Relaxed structures from a DFT study of an adatom of Au on free-standing monolayer 2H-WSe2

They can include metastable forms and reference structures, such as a clean host or a free molecule. Learned potentials proposed many of the starting structures, and made any amorphous part.

A slab (AuSe162W81, charge -1), relaxed in r2SCAN+rVV10:
244
Lattice="29.6926 0 0 -14.8463 25.7145 0 0 0 19" pbc="T T F"
Se 3.294 1.904 6.733
Se 6.594 1.902 6.729
Se 9.894 1.902 6.725
Se 13.196 1.902 6.722
Se 16.497 1.902 6.722
Se 19.798 1.901 6.723
Se 23.099 1.902 6.728
Se 26.4 1.903 6.732
Se -1.645 4.753 6.741
Se 1.645 4.752 6.742
Se 4.943 4.761 6.73
Se 8.243 4.761 6.724
Se 11.545 4.761 6.721
Se 14.846 4.761 6.72
Se 18.148 4.761 6.721
Se 21.449 4.761 6.724
Se 24.75 4.761 6.73
Se -3.295 7.616 6.734
Se 0 7.614 6.738
Se 3.295 7.616 6.734
Se 6.594 7.619 6.728
Se 9.894 7.62 6.722
Se 13.196 7.62 6.72
Se 16.497 7.62 6.72
Se 19.798 7.62 6.722
Se 23.099 7.619 6.728
Se -4.945 10.476 6.731
Se -1.648 10.475 6.735
Se 1.648 10.475 6.735
Se 4.945 10.476 6.731
Se 8.245 10.478 6.726
Se 11.545 10.479 6.722
Se 14.846 10.479 6.721
Se 18.148 10.479 6.722
Se 21.448 10.478 6.726
Se -6.596 13.336 6.73
Se -3.298 13.334 6.734
Se 0 13.333 6.735
Se 3.298 13.334 6.734
Se 6.596 13.336 6.73
Se 9.895 13.337 6.727
Se 13.195 13.338 6.724
Se 16.497 13.338 6.723
Se 19.797 13.337 6.727
Se -8.248 16.196 6.733
Se -4.949 16.193 6.735
Se -1.65 16.191 6.735
Se 1.65 16.191 6.735
Se 4.949 16.193 6.735
Se 8.248 16.196 6.733
Se 11.545 16.196 6.729
Se 14.846 16.196 6.727
Se 18.148 16.196 6.729
Se -3.301 19.047 6.735
Se 0 19.046 6.734
Se 3.301 19.047 6.735
Se 6.602 19.05 6.737
Se -9.904 19.057 6.741
Se -6.603 19.05 6.737
Se 9.903 19.057 6.741
Se 13.194 19.053 6.731
Se 16.498 19.054 6.732
Se -8.259 21.906 6.742
Se -4.954 21.903 6.733
Se -1.651 21.902 6.731
Se 1.651 21.902 6.731
Se 4.954 21.902 6.735
Se 8.258 21.906 6.741
Se -9.902 24.757 6.733
Se -6.602 24.758 6.73
Se -3.302 24.758 6.727
Se 0 24.758 6.726
Se 3.302 24.758 6.727
Se 6.603 24.758 6.729
Se 9.902 24.758 6.732
Se 0.001 1.884 6.759
Se -11.565 21.915 6.759
Se 11.565 21.915 6.758
Se 14.846 21.924 6.752
Se -13.213 24.752 6.753
Se 13.213 24.753 6.752
W 3.298 -0.001 8.386
W 6.598 -0.002 8.395
W 9.896 -0.002 8.392
W 13.196 -0.002 8.389
W 16.496 -0.002 8.389
W 19.797 -0.002 8.39
W 23.095 -0.001 8.393
W 26.396 -0.002 8.386
W 1.653 2.85 8.41
W 4.947 2.858 8.395
W 8.247 2.857 8.389
W 11.546 2.856 8.386
W 14.846 2.856 8.385
W 18.146 2.856 8.386
W 21.446 2.857 8.389
W 24.746 2.857 8.394
W 28.041 2.851 8.41
W -3.297 5.712 8.399
W 0 5.713 8.406
W 3.297 5.712 8.4
W 6.596 5.714 8.392
W 9.896 5.714 8.386
W 13.196 5.714 8.384
W 16.496 5.714 8.384
W 19.797 5.714 8.386
W 23.097 5.714 8.392
W -4.947 8.571 8.395
W -1.649 8.571 8.401
W 1.649 8.571 8.401
W 4.947 8.571 8.395
W 8.246 8.572 8.389
W 11.546 8.572 8.385
W 14.846 8.572 8.384
W 18.146 8.572 8.385
W 21.446 8.572 8.389
W -6.597 11.429 8.393
W -3.298 11.429 8.398
W 0 11.429 8.4
W 3.298 11.429 8.398
W 6.597 11.429 8.393
W 9.896 11.43 8.389
W 13.196 11.43 8.386
W 16.497 11.43 8.386
W 19.796 11.43 8.389
W -8.247 14.287 8.394
W -4.948 14.286 8.397
W -1.649 14.286 8.399
W 1.649 14.286 8.399
W 4.948 14.286 8.397
W 8.247 14.287 8.394
W 11.547 14.288 8.391
W 14.847 14.287 8.388
W 18.146 14.288 8.39
W -9.898 17.146 8.399
W -6.599 17.144 8.4
W -3.299 17.143 8.399
W 0 17.143 8.399
W 3.299 17.143 8.399
W 6.598 17.144 8.4
W 9.898 17.145 8.399
W 13.195 17.144 8.393
W 16.497 17.144 8.393
W -8.25 20.001 8.406
W -4.95 20 8.399
W -1.65 19.999 8.397
W 1.65 19.999 8.397
W 4.95 20 8.401
W 8.249 20.001 8.405
W 11.553 20.001 8.409
W 14.846 20.003 8.385
W 18.138 20.001 8.41
W -9.903 22.862 8.41
W -6.601 22.857 8.399
W -3.3 22.856 8.395
W 0 22.856 8.393
W 3.3 22.856 8.395
W 6.601 22.857 8.399
W 9.902 22.863 8.409
W 13.212 22.866 8.443
W 16.48 22.865 8.443
W 14.846 25.696 8.443
Se 11.547 4.762 10.049
Se 14.846 4.762 10.049
Se 18.146 4.762 10.049
Se 13.197 7.619 10.049
Se 16.496 7.619 10.049
Se 14.846 10.477 10.049
Se 0 1.905 10.089
Se 3.305 1.896 10.067
Se 6.599 1.905 10.056
Se 9.897 1.905 10.054
Se 13.197 1.905 10.051
Se 16.496 1.905 10.051
Se 19.795 1.905 10.052
Se 23.094 1.905 10.055
Se 26.389 1.896 10.066
Se -1.651 4.758 10.069
Se 1.651 4.759 10.069
Se 4.95 4.76 10.061
Se 8.248 4.761 10.053
Se 21.444 4.761 10.053
Se 24.743 4.759 10.06
Se -3.3 7.618 10.063
Se 0 7.619 10.068
Se 3.3 7.618 10.063
Se 6.599 7.618 10.056
Se 9.898 7.619 10.051
Se 19.795 7.619 10.051
Se 23.093 7.618 10.056
Se -4.95 10.476 10.06
Se -1.65 10.476 10.064
Se 1.65 10.476 10.064
Se 4.95 10.476 10.06
Se 8.249 10.476 10.054
Se 11.548 10.476 10.051
Se 18.145 10.476 10.051
Se 21.444 10.476 10.054
Se -6.6 13.333 10.059
Se -3.3 13.333 10.063
Se 0 13.334 10.064
Se 3.3 13.333 10.063
Se 6.6 13.333 10.059
Se 9.899 13.333 10.055
Se 13.197 13.334 10.052
Se 16.495 13.334 10.052
Se 19.794 13.333 10.055
Se -8.25 16.191 10.062
Se -4.949 16.19 10.063
Se -1.65 16.191 10.064
Se 1.65 16.191 10.064
Se 4.949 16.19 10.063
Se 8.25 16.191 10.062
Se 11.55 16.191 10.06
Se 14.846 16.19 10.054
Se 18.143 16.191 10.059
Se -9.902 19.048 10.069
Se -6.599 19.048 10.067
Se -3.299 19.048 10.063
Se 0 19.049 10.063
Se 3.299 19.048 10.063
Se 6.598 19.048 10.067
Se 9.901 19.048 10.068
Se 13.207 19.048 10.065
Se 16.485 19.047 10.065
Se -11.547 21.904 10.09
Se -8.25 21.908 10.069
Se -4.949 21.906 10.062
Se -1.65 21.906 10.059
Se 1.65 21.906 10.059
Se 4.95 21.907 10.063
Se 8.25 21.908 10.068
Se 11.546 21.904 10.088
Se 14.846 21.908 10.123
Se -13.2 24.76 10.122
Se -9.902 24.771 10.067
Se -6.6 24.764 10.06
Se -3.3 24.763 10.056
Se 0 24.763 10.054
Se 3.3 24.763 10.056
Se 6.6 24.764 10.06
Se 9.903 24.771 10.065
Se 13.2 24.76 10.122
Au 14.843 23.798 12.28
